Relaxed structures from a DFT study of Sc in place of Al paired with a vacancy of N at the 180° domain wall on (11-20) in wurtzite AlN

They can include metastable forms and reference structures, such as a clean host or a free molecule. Learned potentials proposed many of the starting structures, and made any amorphous part.

The defect with the wall at one place (Al119N119Sc, charge +1), relaxed in r2SCAN+rVV10:
239
Lattice="9.9454 0 0 0 10.7515 0 -0.0003 2.6871 23.3518" pbc="T T T"
N 2.798 2.964 0.818
Al 4.713 2.975 0.819
N 7.771 2.965 0.818
Al 9.686 2.975 0.82
N 0.313 4.737 0.817
Al 2.227 4.727 0.818
N 5.285 4.738 0.817
Al 7.199 4.727 0.818
N 2.799 8.34 0.816
N 7.771 8.341 0.817
Al 4.713 8.351 0.818
Al 9.686 8.351 0.818
N 0.313 10.113 0.815
Al 2.228 10.103 0.816
N 5.285 10.114 0.816
Al 7.199 10.103 0.817
N 2.811 0.271 2.346
Al 4.701 0.27 2.336
N 7.784 0.271 2.347
Al 9.673 0.269 2.334
N 0.324 2.053 2.349
Al 2.215 2.055 2.338
N 5.297 2.054 2.348
Al 7.187 2.056 2.337
N 2.811 5.646 2.348
Al 4.701 5.644 2.338
N 7.783 5.646 2.348
Al 9.673 5.643 2.337
N 0.325 7.428 2.345
Al 2.215 7.43 2.335
N 5.297 7.429 2.347
Al 7.187 7.431 2.336
N 2.807 2.952 3.898
Al 4.704 2.955 3.892
N 7.78 2.953 3.898
Al 9.677 2.954 3.892
N 0.322 4.742 3.896
Al 2.219 4.743 3.891
N 5.294 4.745 3.897
Al 7.191 4.744 3.891
N 2.809 8.328 3.894
Al 4.705 8.329 3.89
N 7.781 8.329 3.894
Al 9.678 8.326 3.885
N 0.322 10.118 3.892
Al 2.221 10.119 3.886
N 5.295 10.121 3.896
Al 7.191 10.119 3.887
Al 2.221 2.057 5.441
Al 7.191 2.059 5.44
N 2.808 5.638 5.449
Al 4.706 5.639 5.442
N 7.782 5.64 5.447
Al 9.679 5.633 5.438
N 0.325 7.425 5.439
Al 2.223 7.428 5.434
N 5.296 7.431 5.447
Al 7.192 7.43 5.434
N 2.811 11.017 5.443
Al 4.708 11.019 5.436
N 7.782 11.018 5.446
Al 9.677 11.018 5.423
N 0.322 2.053 5.454
N 5.293 2.058 5.451
N 2.801 2.947 7.006
Al 9.676 2.948 6.993
Al 4.701 2.955 6.992
N 7.783 2.951 7.001
N 0.321 4.737 7.002
Al 2.22 4.741 6.992
N 5.293 4.745 7.002
Al 7.19 4.745 6.989
N 2.815 8.326 6.994
Al 4.711 8.327 6.988
N 7.784 8.331 6.991
Al 9.677 8.321 6.968
N 0.331 10.11 6.982
Al 2.229 10.111 6.973
N 5.298 10.122 7
Al 7.191 10.115 6.977
Al 7.183 2.067 8.545
N 2.813 5.642 8.547
Al 9.671 5.647 8.538
N 7.783 5.654 8.542
N 0.335 7.432 8.522
Al 2.225 7.42 8.531
Al 7.192 7.433 8.535
N 2.814 11.02 8.533
Al 4.719 11.027 8.537
N 7.791 11.02 8.548
Al 9.674 11.001 8.494
N 0.32 2.03 8.583
Al 2.218 2.062 8.559
N 5.295 2.055 8.552
Al 4.702 5.642 8.551
N 5.303 7.433 8.551
Al 9.71 8.345 10.028
N 2.798 2.964 10.085
Al 4.715 2.979 10.081
N 7.748 2.983 10.067
Al 9.66 3.026 10.07
Al 2.228 4.733 10.078
N 5.279 4.746 10.088
N 0.311 4.77 10.073
Al 7.189 4.75 10.07
N 2.797 8.318 10.076
Al 4.731 8.332 10.081
N 7.793 8.353 10.067
Al 2.384 10.091 10.06
N 5.279 10.118 10.092
Al 7.191 10.099 10.058
Sc 0.171 10.988 11.633
Al 2.879 2.035 11.714
N 4.817 2.042 11.717
Al 7.833 2.113 11.727
N 9.741 2.188 11.728
Al 0.412 5.681 11.722
N 2.322 5.653 11.715
Al 5.386 5.667 11.727
N 7.308 5.669 11.709
Al 2.897 7.409 11.732
N 4.81 7.431 11.716
Al 7.879 7.434 11.721
N 9.803 7.477 11.702
N 2.285 11 11.659
Al 5.412 11.044 11.73
N 7.402 11.026 11.699
N 2.312 2.957 13.243
Al 2.905 4.749 13.249
N 4.794 4.753 13.248
N 7.272 8.329 13.249
Al 2.892 10.121 13.239
N 4.801 10.13 13.238
Al 0.421 2.998 13.272
Al 5.376 2.968 13.26
N 7.264 2.981 13.262
Al 7.879 4.766 13.255
N 9.771 4.783 13.258
Al 0.427 8.316 13.29
N 2.315 8.334 13.252
Al 5.383 8.332 13.254
Al 7.848 10.105 13.311
N 9.727 10.067 13.374
Al 2.897 2.065 14.81
N 4.79 2.069 14.804
Al 7.868 2.072 14.814
N 9.768 2.071 14.803
Al 0.419 5.649 14.825
N 2.316 5.644 14.801
Al 5.385 5.648 14.812
N 7.281 5.649 14.805
Al 2.904 7.436 14.817
N 4.798 7.442 14.802
Al 7.872 7.435 14.817
N 9.769 7.427 14.82
Al 0.415 11.03 14.848
N 2.313 11.022 14.79
Al 5.37 11.031 14.817
N 7.264 11.035 14.817
Al 0.411 2.961 16.368
N 2.308 2.959 16.354
Al 5.385 2.962 16.362
N 7.282 2.962 16.358
N 9.769 4.749 16.361
Al 2.901 4.75 16.361
N 4.797 4.752 16.355
Al 7.872 4.753 16.362
Al 0.41 8.338 16.371
N 2.309 8.336 16.354
Al 5.386 8.337 16.361
N 7.285 8.34 16.355
Al 2.897 10.126 16.359
N 4.792 10.127 16.355
Al 7.871 10.132 16.372
N 9.769 10.132 16.382
Al 2.901 2.064 17.911
N 4.797 2.063 17.906
Al 7.872 2.065 17.915
N 9.77 2.063 17.912
Al 0.414 5.647 17.916
N 2.312 5.647 17.906
Al 5.387 5.648 17.912
N 7.284 5.65 17.907
Al 2.9 7.439 17.912
N 4.798 7.439 17.905
Al 7.873 7.44 17.913
N 9.77 7.438 17.912
Al 0.415 11.025 17.928
N 2.313 11.024 17.906
Al 5.384 11.024 17.913
N 7.281 11.026 17.913
Al 0.416 2.961 19.462
N 2.314 2.959 19.458
Al 5.389 2.96 19.459
N 7.286 2.96 19.46
Al 2.903 4.75 19.459
N 4.8 4.751 19.458
Al 7.875 4.751 19.46
N 9.772 4.751 19.461
Al 0.416 8.335 19.463
N 2.314 8.334 19.459
Al 5.389 8.335 19.459
N 7.286 8.335 19.46
Al 2.903 10.125 19.459
N 4.799 10.126 19.459
Al 7.875 10.126 19.463
N 9.772 10.126 19.468
Al 0.422 5.648 21.015
N 2.312 5.65 21.008
Al 5.394 5.648 21.013
N 7.284 5.65 21.009
Al 2.908 7.434 21.013
N 4.798 7.433 21.007
Al 7.88 7.435 21.014
N 9.771 7.432 21.01
Al 0.422 11.024 21.018
N 2.312 11.026 21.008
Al 5.394 11.024 21.013
N 7.284 11.026 21.01
Al 2.908 12.81 21.012
N 4.798 12.809 21.007
Al 7.88 12.811 21.014
N 9.771 12.809 21.009
Al 0.411 2.977 22.532
N 2.325 2.966 22.538
Al 5.383 2.977 22.532
N 7.297 2.966 22.539
Al 2.897 4.728 22.532
N 4.811 4.739 22.538
Al 7.869 4.729 22.532
N 9.784 4.739 22.539
N 2.325 8.341 22.539
N 7.297 8.341 22.539
Al 0.41 8.351 22.534
Al 5.383 8.352 22.532
Al 2.897 10.103 22.531
N 4.811 10.114 22.538
Al 7.869 10.104 22.533
N 9.784 10.114 22.54

The defect with the wall at one place (Al119N119Sc, charge +1), relaxed in r2SCAN+rVV10:
239
Lattice="9.9454 0 0 0 10.7515 0 -0.0003 2.6871 23.3518" pbc="T T T"
N 2.805 2.964 0.819
Al 4.72 2.976 0.82
N 7.777 2.964 0.82
Al 9.691 2.975 0.822
N 0.319 4.737 0.819
Al 2.233 4.726 0.82
N 5.291 4.738 0.818
Al 7.205 4.727 0.82
N 2.805 8.34 0.819
N 7.777 8.341 0.82
Al 4.72 8.351 0.819
Al 9.691 8.351 0.82
N 0.319 10.113 0.817
Al 2.233 10.102 0.818
N 5.291 10.114 0.817
Al 7.205 10.103 0.819
N 2.817 0.272 2.346
Al 4.706 0.27 2.337
N 7.788 0.271 2.35
Al 9.678 0.269 2.334
Al 2.22 2.056 2.338
N 5.302 2.054 2.35
Al 7.192 2.056 2.34
N 2.816 5.646 2.35
Al 4.706 5.645 2.339
Al 9.678 5.644 2.339
N 0.33 7.428 2.347
Al 2.22 7.43 2.336
N 5.302 7.43 2.348
Al 7.192 7.431 2.338
N 0.329 2.053 2.351
N 7.788 5.646 2.351
N 2.812 2.953 3.898
Al 4.709 2.955 3.893
N 7.785 2.952 3.901
Al 9.681 2.954 3.893
N 0.326 4.743 3.897
Al 2.223 4.744 3.892
N 5.298 4.745 3.898
Al 7.195 4.744 3.893
N 2.812 8.329 3.895
Al 4.71 8.329 3.891
N 7.785 8.329 3.897
Al 9.681 8.327 3.887
N 0.326 10.119 3.892
Al 2.224 10.119 3.885
N 5.299 10.121 3.896
Al 7.195 10.119 3.89
Al 2.224 2.058 5.44
Al 7.194 2.059 5.444
N 2.812 5.639 5.449
Al 4.71 5.639 5.442
Al 9.681 5.635 5.438
N 0.327 7.427 5.441
Al 2.225 7.429 5.433
N 5.298 7.432 5.448
Al 7.194 7.429 5.437
N 2.814 11.018 5.44
Al 4.712 11.019 5.435
Al 9.678 11.02 5.421
N 0.325 2.054 5.454
N 5.297 2.058 5.451
N 7.785 5.639 5.451
N 7.784 11.017 5.451
N 2.807 2.95 7.003
Al 4.708 2.955 6.994
N 7.786 2.95 7.007
Al 9.679 2.951 6.993
N 0.325 4.738 7.001
Al 2.225 4.743 6.992
N 5.297 4.744 7.002
Al 7.193 4.745 6.996
N 2.814 8.329 6.994
Al 4.711 8.327 6.989
N 7.784 8.329 6.996
Al 9.677 8.322 6.971
N 0.33 10.111 6.979
Al 2.229 10.115 6.967
N 5.298 10.122 6.998
Al 7.192 10.115 6.987
N 2.813 5.639 8.547
Al 4.71 5.639 8.546
Al 9.673 5.641 8.534
N 0.33 7.434 8.526
Al 2.228 7.419 8.524
Al 7.19 7.432 8.536
N 2.807 11.021 8.526
Al 4.717 11.026 8.531
Al 9.672 11.015 8.479
N 0.32 2.042 8.579
Al 2.224 2.069 8.55
N 5.298 2.059 8.554
Al 7.194 2.066 8.553
N 7.78 5.645 8.553
N 5.297 7.436 8.55
N 7.787 11.009 8.562
Al 2.303 10.087 10.039
N 2.821 2.97 10.095
Al 4.71 2.965 10.105
N 7.774 2.963 10.108
Al 9.661 3.004 10.108
N 0.325 4.778 10.093
Al 2.218 4.759 10.105
N 5.298 4.75 10.107
Al 7.186 4.755 10.113
N 2.809 8.314 10.091
Al 4.711 8.319 10.102
N 7.792 8.347 10.097
Al 9.674 8.291 10.06
N 5.262 10.123 10.103
Al 7.168 10.123 10.115
N 5.257 2.045 11.642
Al 7.198 2.034 11.64
Al 2.245 2.108 11.642
N 0.338 2.19 11.646
N 2.794 5.657 11.64
Al 4.715 5.667 11.636
N 7.778 5.663 11.636
Al 9.689 5.679 11.636
Al 2.231 7.42 11.643
N 5.286 7.435 11.633
Al 7.202 7.423 11.643
N 0.31 7.472 11.629
N 2.652 11.011 11.627
Al 4.685 11.04 11.636
N 7.763 11.011 11.64
Sc 9.875 10.992 11.601
Al 0.433 3.023 13.312
N 2.351 2.978 13.291
Al 5.382 2.983 13.284
N 7.298 2.969 13.263
Al 2.91 4.745 13.292
Al 7.873 4.737 13.281
N 4.821 4.751 13.268
N 9.792 4.776 13.28
Al 0.415 8.324 13.324
N 2.324 8.329 13.28
N 7.292 8.345 13.274
Al 5.376 8.36 13.278
Al 2.867 10.097 13.305
N 4.773 10.127 13.258
Al 7.873 10.104 13.297
N 9.78 10.072 13.385
Al 2.92 2.065 14.822
N 4.806 2.063 14.806
Al 7.882 2.066 14.803
N 9.778 2.069 14.809
N 7.289 5.65 14.805
Al 0.429 5.65 14.827
N 2.32 5.652 14.814
Al 5.402 5.652 14.807
Al 2.917 7.434 14.82
N 4.805 7.441 14.803
Al 7.879 7.436 14.812
N 9.77 7.422 14.83
N 2.314 11.032 14.818
Al 5.389 11.029 14.803
N 7.281 11.03 14.804
Al 0.426 11.034 14.863
Al 0.423 2.962 16.376
N 2.321 2.96 16.363
Al 5.399 2.961 16.365
N 7.296 2.959 16.354
N 9.78 4.749 16.365
Al 2.913 4.75 16.37
N 4.809 4.753 16.354
Al 7.882 4.751 16.364
Al 0.419 8.339 16.378
N 2.318 8.337 16.359
Al 5.397 8.337 16.364
N 7.293 8.336 16.358
Al 2.911 10.126 16.374
N 4.806 10.129 16.351
Al 7.878 10.129 16.369
N 9.775 10.13 16.39
Al 2.911 2.064 17.918
N 4.808 2.063 17.907
Al 7.881 2.064 17.913
N 9.779 2.062 17.915
Al 0.423 5.647 17.919
N 2.321 5.648 17.911
Al 5.396 5.647 17.913
N 7.293 5.648 17.909
Al 2.909 7.439 17.916
N 4.806 7.439 17.907
Al 7.882 7.439 17.915
N 9.779 7.437 17.917
Al 0.423 11.024 17.934
N 2.322 11.025 17.915
Al 5.395 11.024 17.913
N 7.29 11.025 17.911
Al 0.425 2.96 19.466
N 2.322 2.959 19.464
Al 5.398 2.959 19.461
N 7.295 2.959 19.461
Al 2.912 4.75 19.463
Al 7.884 4.75 19.462
N 4.809 4.751 19.459
N 9.781 4.75 19.464
Al 0.424 8.334 19.468
N 2.322 8.334 19.463
Al 5.397 8.335 19.461
N 7.294 8.334 19.462
Al 2.912 10.125 19.465
N 4.808 10.126 19.459
Al 7.882 10.125 19.463
N 9.779 10.125 19.472
Al 0.429 5.648 21.018
N 2.319 5.65 21.011
Al 5.402 5.648 21.015
N 7.292 5.65 21.01
Al 2.916 7.434 21.016
N 4.806 7.432 21.009
Al 7.888 7.434 21.016
N 9.778 7.431 21.013
Al 0.429 11.024 21.022
N 2.32 11.026 21.012
Al 5.402 11.024 21.015
N 7.291 11.026 21.011
Al 2.916 12.81 21.016
N 4.806 12.808 21.009
Al 7.888 12.81 21.015
N 9.778 12.808 21.012
Al 0.417 2.977 22.535
N 2.332 2.966 22.54
Al 5.39 2.977 22.533
N 7.304 2.965 22.541
Al 2.904 4.728 22.534
N 4.819 4.739 22.54
Al 7.876 4.728 22.534
N 9.791 4.739 22.542
N 2.332 8.341 22.541
N 7.304 8.341 22.541
Al 0.417 8.351 22.536
Al 5.39 8.352 22.534
Al 2.904 10.103 22.534
N 4.819 10.114 22.539
Al 7.875 10.103 22.534
N 9.79 10.114 22.543

The defect with the wall at one place (Al119N119Sc, charge +1), relaxed in r2SCAN+rVV10:
239
Lattice="9.9454 0 0 0 10.7515 0 -0.0003 2.6871 23.3518" pbc="T T T"
N 2.805 2.965 0.819
Al 4.72 2.976 0.821
N 7.777 2.965 0.82
Al 9.692 2.976 0.821
N 0.319 4.738 0.819
Al 2.233 4.727 0.82
N 5.291 4.739 0.819
Al 7.205 4.727 0.821
N 2.805 8.341 0.819
N 7.777 8.341 0.819
Al 4.72 8.352 0.82
Al 9.692 8.351 0.82
N 0.319 10.114 0.817
Al 2.233 10.103 0.818
N 5.291 10.115 0.818
Al 7.205 10.103 0.82
N 2.816 0.272 2.347
Al 4.706 0.271 2.337
Al 9.678 0.27 2.335
Al 2.22 2.057 2.339
Al 7.192 2.057 2.34
N 2.816 5.647 2.35
Al 4.706 5.646 2.339
Al 9.678 5.644 2.338
N 0.33 7.429 2.347
Al 2.22 7.431 2.337
N 5.302 7.43 2.349
Al 7.191 7.431 2.338
N 7.788 0.272 2.35
N 0.329 2.054 2.351
N 5.302 2.055 2.35
N 7.788 5.647 2.351
N 2.81 2.954 3.899
Al 4.708 2.956 3.893
N 7.784 2.953 3.901
Al 9.68 2.955 3.893
N 0.325 4.744 3.897
Al 2.222 4.745 3.892
N 5.297 4.747 3.898
Al 7.194 4.745 3.894
N 2.811 8.33 3.896
Al 4.708 8.33 3.892
N 7.784 8.33 3.898
Al 9.68 8.328 3.887
N 0.325 10.12 3.893
Al 2.223 10.12 3.886
N 5.298 10.122 3.897
Al 7.194 10.12 3.891
Al 2.223 2.059 5.44
Al 7.192 2.06 5.444
N 2.81 5.64 5.449
Al 4.708 5.641 5.442
Al 9.68 5.636 5.438
N 0.325 7.428 5.442
Al 2.224 7.43 5.435
N 5.296 7.433 5.449
Al 7.192 7.43 5.437
N 2.812 11.019 5.442
Al 4.709 11.02 5.436
Al 9.677 11.02 5.423
N 0.324 2.055 5.454
N 5.296 2.059 5.452
N 7.783 5.64 5.452
N 7.783 11.018 5.452
N 2.806 2.951 7.003
Al 4.706 2.955 6.994
N 7.783 2.951 7.007
Al 9.676 2.952 6.992
N 0.323 4.739 7.001
Al 2.223 4.744 6.992
N 5.295 4.745 7.002
Al 7.191 4.746 6.995
N 2.811 8.33 6.995
Al 4.709 8.329 6.99
N 7.781 8.33 6.997
Al 9.674 8.322 6.972
N 0.327 10.112 6.982
Al 2.226 10.115 6.97
N 5.296 10.123 7
Al 7.189 10.116 6.986
N 2.81 5.642 8.547
Al 4.708 5.64 8.547
Al 9.673 5.64 8.536
N 0.327 7.434 8.528
Al 2.225 7.423 8.528
Al 7.188 7.434 8.539
N 2.799 11.022 8.531
Al 4.708 11.026 8.533
Al 9.673 11.015 8.482
N 0.317 2.044 8.577
Al 2.221 2.07 8.552
N 5.295 2.058 8.554
Al 7.192 2.068 8.556
N 7.779 5.648 8.552
N 5.295 7.436 8.551
N 7.787 11.01 8.563
N 2.811 2.965 10.097
Al 4.705 2.966 10.1
N 7.771 2.961 10.111
Al 9.666 3.002 10.103
N 0.32 4.781 10.096
Al 2.219 4.759 10.1
N 5.291 4.755 10.107
Al 7.186 4.758 10.106
N 2.799 8.311 10.096
Al 4.707 8.315 10.101
N 7.786 8.345 10.102
Al 9.673 8.281 10.064
Al 2.317 10.098 10.058
N 5.246 10.123 10.101
Al 7.147 10.122 10.1
N 0.32 7.468 11.65
N 2.717 11.019 11.645
N 7.71 11.018 11.649
Sc 9.769 10.993 11.61
Al 2.231 2.113 11.669
N 5.266 2.06 11.658
Al 7.164 2.07 11.669
N 0.356 2.187 11.662
Al 4.699 5.647 11.665
N 2.805 5.652 11.656
N 7.785 5.656 11.656
Al 9.672 5.655 11.664
Al 2.216 7.434 11.672
N 5.298 7.437 11.653
Al 7.188 7.436 11.672
Al 4.681 11.028 11.669
N 2.808 2.979 13.203
Al 4.718 2.99 13.2
N 7.767 2.968 13.191
Al 9.682 3.018 13.212
Al 2.228 4.743 13.199
Al 7.2 4.737 13.193
N 0.311 4.778 13.201
N 5.287 4.751 13.189
N 2.808 8.329 13.191
Al 4.718 8.344 13.194
N 7.762 8.34 13.198
Al 9.676 8.329 13.225
Al 2.248 10.086 13.24
N 5.247 10.124 13.195
Al 7.172 10.101 13.198
N 0.344 10.06 13.295
Al 7.87 2.038 14.835
Al 2.912 2.056 14.846
N 4.824 2.063 14.826
N 9.791 2.057 14.823
N 7.301 5.649 14.827
N 2.334 5.657 14.832
Al 5.388 5.664 14.839
Al 2.91 7.415 14.844
N 4.824 7.431 14.827
Al 7.861 7.412 14.848
N 9.775 7.42 14.845
N 2.352 11.043 14.84
Al 5.377 11.047 14.844
N 7.293 11.025 14.821
Al 0.418 5.67 14.853
Al 0.435 11.05 14.88
Al 0.429 2.962 16.364
N 2.319 2.965 16.363
Al 5.407 2.963 16.363
N 7.296 2.959 16.358
Al 2.917 4.749 16.364
N 4.807 4.747 16.36
Al 7.888 4.745 16.36
N 9.779 4.744 16.364
Al 0.427 8.34 16.365
N 2.319 8.341 16.357
Al 5.403 8.338 16.364
N 7.291 8.339 16.363
Al 2.922 10.125 16.373
N 4.808 10.123 16.364
Al 7.886 10.125 16.361
N 9.777 10.126 16.378
Al 2.914 2.063 17.918
N 4.811 2.063 17.908
Al 7.886 2.061 17.916
N 9.784 2.062 17.911
Al 0.426 5.647 17.919
N 2.324 5.647 17.91
Al 5.399 5.647 17.916
N 7.297 5.646 17.908
Al 2.911 7.438 17.916
N 4.809 7.438 17.908
Al 7.886 7.437 17.918
N 9.784 7.438 17.911
Al 0.426 11.023 17.93
N 2.324 11.023 17.915
Al 5.401 11.024 17.919
N 7.297 11.022 17.909
Al 0.427 2.959 19.463
N 2.325 2.959 19.462
Al 5.4 2.959 19.461
N 7.297 2.958 19.461
N 4.811 4.75 19.461
Al 7.886 4.749 19.461
N 9.783 4.75 19.463
Al 2.913 4.75 19.462
Al 0.427 8.334 19.464
N 2.324 8.334 19.462
Al 5.399 8.334 19.462
N 7.297 8.333 19.462
Al 2.914 10.125 19.465
N 4.811 10.125 19.462
Al 7.885 10.124 19.462
N 9.782 10.124 19.468
Al 0.431 5.647 21.017
N 2.321 5.65 21.011
Al 5.404 5.648 21.015
N 7.293 5.649 21.01
Al 2.917 7.434 21.016
N 4.807 7.432 21.01
Al 7.89 7.434 21.016
N 9.78 7.432 21.011
Al 0.431 11.023 21.019
N 2.321 11.026 21.012
Al 5.404 11.024 21.017
N 7.293 11.025 21.011
Al 2.918 12.81 21.016
N 4.808 12.808 21.009
Al 7.89 12.81 21.015
N 9.78 12.808 21.01
Al 0.418 2.977 22.534
N 2.333 2.966 22.54
Al 5.391 2.977 22.534
N 7.306 2.965 22.541
Al 2.905 4.728 22.534
N 4.819 4.739 22.54
Al 7.877 4.728 22.534
N 9.792 4.739 22.541
N 2.333 8.341 22.541
N 7.306 8.34 22.541
Al 0.418 8.352 22.535
Al 5.391 8.352 22.534
Al 2.905 10.103 22.535
N 4.82 10.115 22.541
Al 7.877 10.103 22.534
N 9.791 10.114 22.542

The defect with the wall at one place (Al119N119Sc, charge +1), relaxed in r2SCAN+rVV10:
239
Lattice="9.9454 0 0 0 10.7515 0 -0.0003 2.6871 23.3518" pbc="T T T"
N 2.805 2.965 0.819
Al 4.72 2.976 0.82
N 7.778 2.965 0.821
Al 9.692 2.976 0.821
N 0.319 4.738 0.819
Al 2.233 4.727 0.82
N 5.291 4.739 0.819
Al 7.205 4.727 0.821
N 2.805 8.341 0.818
N 7.777 8.341 0.82
Al 4.72 8.352 0.82
Al 9.692 8.352 0.82
N 0.319 10.114 0.817
Al 2.234 10.103 0.818
N 5.291 10.115 0.818
Al 7.205 10.103 0.82
N 2.816 0.272 2.346
Al 4.706 0.271 2.337
Al 9.678 0.27 2.334
Al 2.22 2.057 2.338
Al 7.192 2.057 2.34
N 2.816 5.647 2.349
Al 4.706 5.646 2.339
Al 9.678 5.644 2.338
N 0.33 7.429 2.347
Al 2.22 7.431 2.337
N 5.302 7.43 2.349
Al 7.192 7.431 2.338
N 7.788 0.272 2.35
N 0.329 2.054 2.351
N 5.302 2.055 2.35
N 7.788 5.647 2.351
N 2.811 2.954 3.898
Al 4.708 2.956 3.893
N 7.784 2.953 3.901
Al 9.681 2.955 3.893
N 0.325 4.744 3.897
Al 2.222 4.745 3.892
N 5.297 4.747 3.899
Al 7.194 4.745 3.894
N 2.811 8.33 3.896
Al 4.709 8.331 3.892
N 7.784 8.33 3.898
Al 9.681 8.328 3.887
N 0.325 10.12 3.893
Al 2.223 10.12 3.886
N 5.298 10.122 3.897
Al 7.194 10.12 3.891
Al 2.223 2.059 5.44
Al 7.192 2.06 5.444
N 2.81 5.64 5.449
Al 4.708 5.641 5.442
Al 9.68 5.637 5.439
N 0.326 7.428 5.443
Al 2.224 7.43 5.435
N 5.297 7.433 5.449
Al 7.193 7.43 5.437
N 2.812 11.019 5.442
Al 4.71 11.02 5.436
Al 9.677 11.021 5.423
N 0.324 2.055 5.454
N 5.296 2.059 5.452
N 7.784 5.641 5.452
N 7.783 11.018 5.452
N 2.806 2.951 7.003
Al 4.706 2.956 6.994
N 7.783 2.952 7.007
Al 9.676 2.953 6.992
N 0.323 4.739 7.002
Al 2.223 4.744 6.992
N 5.295 4.745 7.002
Al 7.191 4.746 6.996
N 2.811 8.33 6.995
Al 4.709 8.329 6.99
N 7.782 8.331 6.998
Al 9.674 8.323 6.973
N 0.328 10.112 6.982
Al 2.226 10.115 6.97
N 5.296 10.123 7
Al 7.19 10.117 6.986
N 2.81 5.642 8.547
Al 4.708 5.64 8.547
Al 9.672 5.64 8.536
N 0.327 7.435 8.529
Al 2.225 7.422 8.528
Al 7.188 7.434 8.539
N 2.8 11.022 8.53
Al 4.709 11.027 8.533
Al 9.674 11.015 8.482
N 0.317 2.044 8.577
Al 2.221 2.07 8.551
N 5.295 2.058 8.555
Al 7.192 2.069 8.556
N 7.779 5.648 8.553
N 5.295 7.436 8.552
N 7.787 11.011 8.564
N 2.811 2.966 10.096
Al 4.705 2.965 10.102
N 7.772 2.963 10.111
Al 9.666 3.001 10.105
N 0.32 4.781 10.097
Al 2.22 4.76 10.102
N 5.292 4.754 10.107
Al 7.186 4.76 10.109
N 2.8 8.312 10.096
Al 4.709 8.314 10.103
N 7.786 8.347 10.102
Al 9.674 8.281 10.066
Al 2.318 10.097 10.057
N 5.247 10.123 10.101
Al 7.149 10.124 10.103
N 2.709 11.013 11.646
Sc 9.779 10.987 11.604
Al 2.232 2.114 11.664
N 5.261 2.063 11.661
Al 7.168 2.072 11.665
N 0.35 2.186 11.664
N 2.8 5.649 11.659
Al 4.702 5.646 11.662
N 7.782 5.653 11.659
Al 9.676 5.655 11.663
Al 2.219 7.437 11.669
N 5.294 7.441 11.657
Al 7.191 7.44 11.669
N 0.316 7.477 11.655
Al 4.685 11.024 11.665
N 7.713 11.017 11.652
N 2.816 2.972 13.222
Al 4.702 2.97 13.231
N 7.777 2.965 13.209
Al 9.668 2.997 13.24
N 0.323 4.777 13.219
Al 2.215 4.758 13.228
N 5.297 4.753 13.209
Al 7.186 4.755 13.223
N 2.815 8.326 13.214
Al 4.702 8.329 13.226
N 7.776 8.339 13.216
N 5.268 10.125 13.21
Al 7.166 10.123 13.231
Al 9.663 8.317 13.261
N 0.356 10.071 13.324
Al 2.23 10.103 13.27
Al 7.203 2.046 14.748
N 0.311 2.061 14.745
N 5.291 2.059 14.745
N 2.805 5.654 14.749
Al 4.719 5.666 14.749
N 7.77 5.653 14.749
N 5.287 7.431 14.747
N 7.767 11.028 14.748
Al 2.229 2.05 14.75
Al 9.684 5.666 14.762
N 0.316 7.418 14.764
Al 2.23 7.413 14.756
Al 7.197 7.415 14.754
N 2.813 11.043 14.755
Al 4.721 11.05 14.757
Al 9.682 11.048 14.786
Al 0.416 2.98 16.395
N 2.33 2.968 16.38
Al 5.391 2.979 16.39
N 7.306 2.964 16.379
Al 2.905 4.73 16.39
N 4.821 4.742 16.378
Al 7.871 4.728 16.393
N 9.786 4.739 16.384
N 2.332 8.348 16.378
N 7.302 8.339 16.38
Al 0.416 8.359 16.397
Al 5.388 8.354 16.391
Al 2.909 10.11 16.396
N 4.823 10.119 16.38
Al 7.865 10.104 16.398
N 9.779 10.119 16.402
Al 2.916 2.061 17.911
Al 0.429 5.649 17.912
Al 5.402 5.649 17.911
N 2.32 5.651 17.909
N 7.292 5.65 17.912
Al 2.915 7.437 17.911
N 4.805 7.434 17.91
Al 7.889 7.434 17.912
N 9.78 7.433 17.913
Al 0.429 11.025 17.923
N 2.32 11.027 17.913
Al 5.402 11.025 17.915
N 7.29 11.027 17.916
N 4.806 12.81 17.909
Al 7.889 12.811 17.913
N 9.779 12.809 17.913
Al 0.427 2.96 19.465
N 2.325 2.958 19.46
Al 5.4 2.959 19.463
N 7.297 2.957 19.461
Al 2.913 4.749 19.462
Al 7.887 4.748 19.464
N 4.81 4.75 19.459
N 9.784 4.75 19.461
Al 0.427 8.334 19.466
N 2.324 8.333 19.46
Al 5.4 8.334 19.463
N 7.297 8.332 19.461
Al 2.914 10.124 19.465
N 4.81 10.125 19.461
Al 7.886 10.124 19.466
N 9.783 10.125 19.467
Al 0.43 5.647 21.016
N 2.321 5.65 21.009
Al 5.403 5.647 21.014
N 7.293 5.649 21.01
Al 2.917 7.434 21.014
N 4.807 7.432 21.009
Al 7.889 7.434 21.015
N 9.779 7.432 21.011
Al 0.431 11.023 21.018
N 2.321 11.026 21.011
Al 5.403 11.023 21.015
N 7.293 11.025 21.012
Al 2.917 12.81 21.014
N 4.807 12.808 21.009
Al 7.889 12.81 21.015
N 9.779 12.808 21.01
Al 0.418 2.977 22.533
N 2.333 2.966 22.539
Al 5.391 2.977 22.534
N 7.306 2.965 22.541
Al 2.905 4.728 22.533
N 4.819 4.739 22.54
Al 7.877 4.728 22.535
N 9.792 4.739 22.541
N 2.333 8.341 22.54
N 7.305 8.34 22.541
Al 0.418 8.352 22.535
Al 5.391 8.352 22.534
Al 2.905 10.103 22.534
N 4.819 10.114 22.54
Al 7.877 10.103 22.535
N 9.791 10.114 22.542
